Relaxed structures: Fd-3m La2Hf2O7(110) on I4mm BaSrTi2O6(100) [perovskite (110)]

1 cell of La2Hf2O7(110) on 2 of BaSrTi2O6(100), with [1-10] along [001]; the film is strained by +4.4% and +3.9% in the plane and −2.6% along its normal. The learned potential PET-MAD placed the film on the substrate, for up to three pairs of terminations. DFT then relaxed up to 6 Å on each side of the interface, with the rest of the substrate held and the rest of the film rigid, and the same atoms of each slab alone.

The strained slab of Fd-3m La2Hf2O7(110) alone (20 Hf, 20 La and 70 O atoms), relaxed in r2SCAN+rVV10:
110
Lattice="0 7.928 0 -11.1542 0 0 0 0 32" pbc="T T F"
O -3.763 1.317 6.578
O -3.563 5.932 6.616
La -2.187 4.063 6.819
Hf -2.523 7.743 6.913
O -0.937 6.105 7.113
O -0.991 1.224 7.154
La -5.088 1.74 8.519
O -0.466 3.746 8.533
O -6.606 3.727 8.572
O -3.578 3.754 8.575
La -5.133 5.689 8.611
Hf -11.015 1.686 8.737
O -6.34 7.687 8.662
O -3.197 7.686 8.706
Hf -10.95 5.808 8.758
O -10.177 7.714 8.82
O -9.311 2.197 9.842
O -9.248 5.288 9.775
La -8.043 7.71 10.135
O -1.075 1.462 10.248
Hf -7.824 3.73 10.218
O -1.062 6.038 10.226
La -2.484 3.686 10.565
Hf -2.496 7.695 10.601
O -3.782 1.37 10.813
O -6.608 2.102 10.792
O -6.585 5.347 10.789
O -3.796 6.114 10.814
O -8.795 3.712 12.217
O -9.354 7.74 12.239
Hf -5.243 1.737 12.297
La -10.559 1.901 12.303
O -4.304 3.738 12.293
O -0.887 3.782 12.338
Hf -5.231 5.74 12.309
O -1.456 7.652 12.325
La -10.767 5.803 12.385
O -5.971 7.703 12.384
O -3.779 1.385 13.811
O -6.58 2.147 13.809
O -6.583 5.352 13.812
O -3.773 6.107 13.809
Hf -7.966 3.748 14.146
La -2.391 3.749 14.142
La -7.968 7.712 14.144
Hf -2.391 7.714 14.144
O -1.006 1.39 14.479
O -9.351 2.146 14.482
O -9.353 5.352 14.479
O -1.002 6.109 14.478
Hf -10.757 1.768 15.994
La -5.179 1.767 15.992
O -7.069 3.744 15.993
O -3.824 3.748 15.992
O -0.467 3.75 15.998
Hf -10.756 5.731 15.992
La -5.178 5.732 15.993
O -9.889 7.712 15.991
O -6.533 7.714 15.992
O -3.287 7.711 15.993
O -1.006 1.388 17.509
O -9.35 2.143 17.506
O -9.355 5.349 17.508
O -1.003 6.112 17.506
Hf -7.968 3.75 17.841
La -2.391 3.748 17.841
La -7.968 7.713 17.839
Hf -2.389 7.712 17.843
O -3.776 1.388 18.176
O -6.58 2.145 18.175
O -6.583 5.354 18.176
O -3.774 6.11 18.179
La -10.755 1.768 19.69
Hf -5.179 1.767 19.689
O -8.864 3.747 19.69
O -4.311 3.748 19.688
O -0.956 3.75 19.689
La -10.756 5.731 19.689
Hf -5.18 5.732 19.691
O -9.401 7.712 19.689
O -6.044 7.714 19.695
O -1.492 7.708 19.69
O -3.762 1.406 21.185
O -6.595 2.149 21.169
O -6.543 5.314 21.197
O -3.766 6.096 21.175
La -2.522 3.711 21.45
Hf -2.509 7.706 21.43
Hf -7.864 3.735 21.698
O -1.081 1.458 21.782
O -1.064 6.064 21.779
La -8.004 7.804 21.761
O -9.32 2.184 22.099
O -9.312 5.303 22.082
Hf -10.937 5.832 23.236
O -10.149 7.729 23.198
Hf -11.002 1.695 23.283
O -6.36 7.713 23.288
O -3.251 7.696 23.299
O -6.715 3.75 23.412
O -3.603 3.791 23.435
La -5.23 5.683 23.382
La -5.129 1.76 23.514
O -0.419 3.761 23.491
O -1.011 1.211 24.836
O -0.973 6.128 24.858
Hf -2.551 7.755 25.087
La -2.207 4.129 25.187
O -3.81 1.33 25.427
O -3.578 5.945 25.416
